Relaxed surfaces of KN4Hf3YC (R3m)

Miller indices refer to the conventional cell with roughly a = 3.3 Å, c = 43.6 Å. A slab's termination, or an adsorbate's site, needn't be the most stable one. Unless it was free, the lattice is the bulk crystal's, which may come from another functional.

A (0001) slab (2 C, 6 Hf, 2 K, 8 N and 2 Y atoms), relaxed in r2SCAN with the first 10 atoms held:
20
Lattice="3.3032 0 0 0 5.7213 0 0 0 30.1757" pbc="T T F"
N 0 0 12.269
N 1.652 2.861 12.269
Y 0 1.907 13.696
Y 1.652 4.768 13.696
C 1.652 0.954 15.31
C 0 3.814 15.31
Hf 0 0 16.5
Hf 1.652 2.861 16.5
N 0 1.907 17.876
N 1.652 4.768 17.876
K 0 0.061 8.005
N 1.652 4.792 9.901
N 0 1.88 9.951
Hf 0 3.793 10.806
Hf 1.652 0.965 10.883
Hf 1.652 0.942 19.266
Hf 0 3.835 19.351
N 0 0.027 20.197
N 1.652 2.835 20.249
K 0 1.839 22.171

A (11-20) slab (7 C, 21 Hf, 7 K, 28 N and 7 Y atoms), relaxed in r2SCAN:
70
Lattice="5.7213 0 0 1.9071 14.6157 0 0 0 25.4696" pbc="T T F"
K 0.247 0.127 7.151
Y 1.78 5.882 7.611
C 3.946 7.672 7.74
N 2.185 2.161 7.798
N 5.395 12.379 7.833
N 5.717 4.461 7.881
Hf 3.935 3.177 8.012
Hf 5.731 8.87 7.99
N 1.806 10.121 8.076
Hf 3.667 11.368 8.054
N 2.856 4.549 9.22
Hf 1.087 3.079 9.265
Y 4.749 5.99 9.299
C 6.679 7.475 9.297
Hf 2.853 8.673 9.349
Hf 6.529 11.594 9.334
K 4.811 14.614 9.26
N 4.836 2.118 9.43
N 4.714 10.1 9.449
N 2.795 12.482 9.453
K 0.037 0.016 11.008
Y 1.898 5.89 11.035
N 1.994 2.199 11.071
Hf 3.929 3.058 11.142
N 5.718 4.52 11.088
C 3.806 7.512 11.076
Hf 5.702 8.713 11.146
Hf 3.736 11.53 11.143
N 5.62 12.448 11.118
N 1.862 10.066 11.161
N 4.83 2.11 12.735
Hf 1.064 3.112 12.735
N 2.885 4.479 12.735
Y 4.761 5.914 12.735
C 6.647 7.502 12.735
Hf 2.827 8.714 12.735
N 4.742 10.059 12.735
Hf 6.613 11.501 12.735
N 2.804 12.48 12.735
K 4.775 14.611 12.735
Hf 3.929 3.058 14.328
Hf 5.702 8.713 14.323
N 1.862 10.066 14.308
Hf 3.736 11.53 14.327
N 1.994 2.199 14.399
N 5.718 4.52 14.382
Y 1.898 5.89 14.434
C 3.806 7.512 14.394
N 5.62 12.448 14.352
K 0.037 0.016 14.462
N 4.836 2.118 16.04
N 4.714 10.1 16.021
N 2.795 12.482 16.017
Hf 2.853 8.673 16.121
Hf 6.529 11.594 16.135
Hf 1.087 3.079 16.205
N 2.856 4.549 16.25
Y 4.749 5.99 16.171
C 6.679 7.475 16.173
K 4.811 14.614 16.21
N 1.806 10.121 17.394
Hf 3.667 11.368 17.415
Hf 3.935 3.177 17.458
Hf 5.731 8.87 17.479
N 5.717 4.461 17.589
N 5.395 12.379 17.636
N 2.185 2.161 17.672
C 3.946 7.672 17.73
Y 1.78 5.882 17.858
K 0.247 0.127 18.318

A (0001) slab (1 C, 3 Hf, 1 K, 4 N and 1 Y atoms), relaxed in r2SCAN with the first 3 atoms held:
10
Lattice="3.3032 0 0 -1.6516 2.8607 0 0 0 28.0144" pbc="T T F"
N 0 0 12.269
Y 0 1.907 13.696
C 1.652 0.954 15.31
K 0 0 7.937
N 0 1.907 9.886
Hf 1.652 0.954 10.906
Hf 0 0 16.628
N 0 1.907 17.783
Hf 1.652 0.954 19.441
N 0 0 20.135

A (1 0 -1 10) slab (5 C, 15 Hf, 5 K, 20 N and 5 Y atoms), relaxed in r2SCAN with the first 10 atoms held:
50
Lattice="3.3032 0 0 0 17.4512 0 0 0 25.8918" pbc="T T F"
N 0 11.952 12.572
C 0 1.106 12.817
K 1.652 9.646 12.938
Hf 1.652 13.267 12.852
N 0 14.969 12.881
Y 1.652 16.685 12.9
Hf 1.652 2.624 12.965
N 0 4.297 13.011
Hf 1.652 6.005 13.036
N 0 7.314 13.32
K 1.652 6.601 7.624
N 0 8.9 7.91
Y 1.652 13.485 7.996
N 0 11.902 8.146
C 0 15.47 8.081
Hf 1.652 10.104 8.165
Hf 1.652 16.911 8.254
N 0 1.247 8.378
Hf 1.652 2.818 8.54
N 0 4.167 8.569
N 1.652 10.378 10.228
Hf 0 11.698 10.428
K 0 8.074 10.479
N 1.652 13.395 10.458
Y 0 15.043 10.457
C 1.652 16.975 10.45
Hf 0 0.983 10.591
N 1.652 2.759 10.622
Hf 0 4.532 10.635
N 1.652 5.779 10.949
N 1.652 13.527 14.989
C 1.652 2.673 15.243
Y 0 0.876 15.282
Hf 0 14.78 15.263
N 1.652 16.555 15.335
Hf 0 4.17 15.364
N 1.652 5.856 15.421
Hf 0 7.636 15.39
K 0 11.263 15.375
N 1.652 8.913 15.636
N 0 15.161 17.376
Hf 1.652 16.495 17.412
Hf 1.652 5.834 17.532
N 0 0.667 17.616
C 0 4.251 17.585
N 0 7.307 17.644
Hf 1.652 9.17 17.708
Y 1.652 2.469 17.779
N 0 10.34 17.966
K 1.652 12.772 18.162

A (10-17) slab (4 C, 12 Hf, 4 K, 16 N and 4 Y atoms), relaxed in r2SCAN with the first 15 atoms held:
40
Lattice="3.3032 0 0 -1.6516 16.0677 0 0 0 26.0171" pbc="T T F"
N 1.652 0.529 11.137
Y 0 2.223 11.412
C 1.652 4.087 11.609
Hf 0 5.566 11.982
N 1.652 7.214 12.278
Hf 0 8.898 12.557
N 1.652 10.151 13.033
K 0 12.513 13.002
N 1.652 14.848 12.984
Hf 1.652 0.039 13.458
N 0 1.718 13.74
Y 1.652 3.412 14.014
C 0 5.275 14.211
Hf 1.652 6.754 14.584
N 0 8.402 14.88
N 1.652 12.82 7.804
Hf 0 13.819 8.29
N 1.652 15.583 8.638
Y 1.652 1.052 8.728
C 0 2.977 9.101
Hf 1.652 4.354 9.448
N 0 6.102 9.824
K 1.652 11.206 9.919
Hf 1.652 7.599 10.19
N 0 13.666 10.387
N 0 8.896 10.48
Hf 1.652 14.925 10.805
Hf 1.652 10.162 15.116
N 1.652 0.097 15.627
N 0 11.382 15.616
Hf 0 1.377 15.852
K 1.652 13.858 15.891
N 1.652 2.952 16.291
Y 0 4.687 16.682
C 1.652 6.488 16.786
Hf 0 8.022 16.964
N 1.652 9.473 17.314
Hf 0 11.186 17.682
N 1.652 12.256 18.316
K 0 13.846 19.711
